Relaxed crystal structures

MnSiP2 (I-42d), relaxed in r2SCAN+rVV10:
{"group": "I-42d", "cell": {"a": 5.505, "c": 10.239}, "sites": [["Mn", "4a", 0, 0, 0], ["Si", "4b", 0, 0, 0.5], ["P", "8d", 0.2756, 0.25, 0.125]]}

CaMn2P2 (P-3m1), relaxed in HSE06+D3:
{"group": "P-3m1", "cell": {"a": 4.084, "c": 6.696}, "sites": [["Ca", "1a", 0, 0, 0], ["Mn", "2d", "1/3", "2/3", 0.6249], ["P", "2d", "1/3", "2/3", 0.258]]}

SrMn2P2 (P-3m1), relaxed in r2SCAN+rVV10:
{"group": "P-3m1", "cell": {"a": 4.134, "c": 7.047}, "sites": [["Sr", "1a", 0, 0, 0], ["Mn", "2d", "1/3", "2/3", 0.6168], ["P", "2d", "1/3", "2/3", 0.2772]]}

CaMn2AsP (P21/m), relaxed in r2SCAN+rVV10:
{"group": "P2_1/m", "cell": {"a": 7.166, "b": 4.135, "c": 6.831, "beta": 90.01}, "sites": [["Ca", "2e", 0.2432, 0.25, 0.0024], ["Mn", "2e", 0.0772, 0.75, 0.6189], ["Mn", "2e", 0.5899, 0.25, 0.622], ["P", "2e", 0.0815, 0.75, 0.2663], ["As", "2e", 0.585, 0.25, 0.2562]]}

Ca2Mn4As3P (P-3m1), relaxed in r2SCAN+rVV10:
{"group": "P-3m1", "cell": {"a": 8.343, "c": 6.883}, "sites": [["Ca", "1a", 0, 0, 0], ["Ca", "3e", 0.5, 0, 0], ["Mn", "2d", "1/3", "2/3", 0.3861], ["Mn", "6i", 0.1698, 0.8302, 0.6227], ["P", "2d", "1/3", "2/3", 0.7367], ["As", "6i", 0.167, 0.833, 0.2584]]}

CaMnCdP2 (P21/m), relaxed in r2SCAN+rVV10:
{"group": "P2_1/m", "cell": {"a": 7.198, "b": 4.176, "c": 6.881, "beta": 89.99}, "sites": [["Ca", "2e", 0.246, 0.25, 0.0078], ["Mn", "2e", 0.0835, 0.75, 0.6218], ["Cd", "2e", 0.5834, 0.25, 0.6402], ["P", "2e", 0.0674, 0.75, 0.2652], ["P", "2e", 0.5987, 0.25, 0.2413]]}

CaMnHgP2 (P21/m), relaxed in r2SCAN+rVV10:
{"group": "P2_1/m", "cell": {"a": 7.178, "b": 4.176, "c": 6.907, "beta": 89.45}, "sites": [["Ca", "2e", 0.247, 0.25, 0.0125], ["Mn", "2e", 0.0883, 0.75, 0.6188], ["Hg", "2e", 0.5866, 0.25, 0.6572], ["P", "2e", 0.0598, 0.75, 0.2662], ["P", "2e", 0.6018, 0.25, 0.241]]}

SrMnHgP2 (P21/m), relaxed in r2SCAN:
{"group": "P2_1/m", "cell": {"a": 7.322, "b": 4.264, "c": 7.223, "beta": 89.4}, "sites": [["Sr", "2e", 0.2484, 0.25, 0.0118], ["Mn", "2e", 0.0874, 0.75, 0.6153], ["Hg", "2e", 0.5864, 0.25, 0.6539], ["P", "2e", 0.0602, 0.75, 0.2776], ["P", "2e", 0.6009, 0.25, 0.2567]]}

Sr3Mn4Hg2P6 (C2/m), relaxed in r2SCAN+rVV10:
{"group": "C2/m", "cell": {"a": 21.748, "b": 4.212, "c": 7.135, "beta": 89.67}, "sites": [["Sr", "2b", 0, 0.5, 0], ["Sr", "4i", 0.1652, 0, 0.009], ["Mn", "4i", 0.6093, 0, 0.6194], ["Mn", "4i", 0.9465, 0, 0.6148], ["Hg", "4i", 0.2786, 0, 0.6518], ["P", "4i", 0.2845, 0, 0.2556], ["P", "4i", 0.6037, 0, 0.2785], ["P", "4i", 0.9444, 0, 0.2773]]}

Sr3Mn4Hg2P6 (C2/m), relaxed in r2SCAN+rVV10:
{"group": "C2/m", "cell": {"a": 7.267, "b": 12.52, "c": 7.153, "beta": 90.01}, "sites": [["Sr", "2a", 0, 0, 0], ["Sr", "4g", 0, 0.3363, 0], ["Hg", "4i", 0.333, 0, 0.6499], ["Mn", "8j", 0.3317, 0.3337, 0.617], ["P", "4i", 0.3164, 0, 0.2638], ["P", "8j", 0.344, 0.3237, 0.2752]]}

Sr3Mn4Hg2P6 (C2/m), relaxed in r2SCAN+rVV10:
{"group": "I2/m", "cell": {"a": 12.239, "b": 4.043, "c": 12.747, "beta": 86.23}, "sites": [["Sr", "2a", 0, 0, 0], ["Sr", "4i", 0.3242, 0, -0.0016], ["Hg", "4i", 0.159, 0, 0.2689], ["Mn", "4i", 0.5091, 0, 0.2492], ["Mn", "4i", 0.8275, 0, 0.2462], ["P", "4i", 0.9677, 0, 0.3656], ["P", "4i", 0.3415, 0, 0.3755], ["P", "4i", 0.6617, 0, 0.3588]]}

Ca2Mn4As3P (P4mm), relaxed in r2SCAN+rVV10:
{"group": "P4mm", "cell": {"a": 3.958, "c": 12.473}, "sites": [["Ca", "1a", 0, 0, 0], ["Ca", "1b", 0.5, 0.5, 0.4922], ["Mn", "2c", 0.5, 0, 0.2547], ["Mn", "2c", 0.5, 0, 0.746], ["As", "1b", 0.5, 0.5, 0.1312], ["P", "1a", 0, 0, 0.3646], ["As", "1a", 0, 0, 0.6223], ["As", "1b", 0.5, 0.5, 0.8699]]}

Ca2Mn4As3P (C2/m), relaxed in r2SCAN+rVV10:
{"group": "C2/m", "cell": {"a": 14.449, "b": 8.342, "c": 6.883, "beta": 90.02}, "sites": [["Ca", "4i", 0.2484, 0, -0.0026], ["Ca", "4g", 0, 0.2449, 0], ["Mn", "4i", 0.9196, 0, 0.6168], ["Mn", "4i", 0.4167, 0, 0.6196], ["Mn", "8j", 0.165, 0.2452, 0.6226], ["P", "4i", 0.9174, 0, 0.2658], ["As", "4i", 0.4164, 0, 0.2556], ["As", "8j", 0.1666, 0.2487, 0.2584]]}
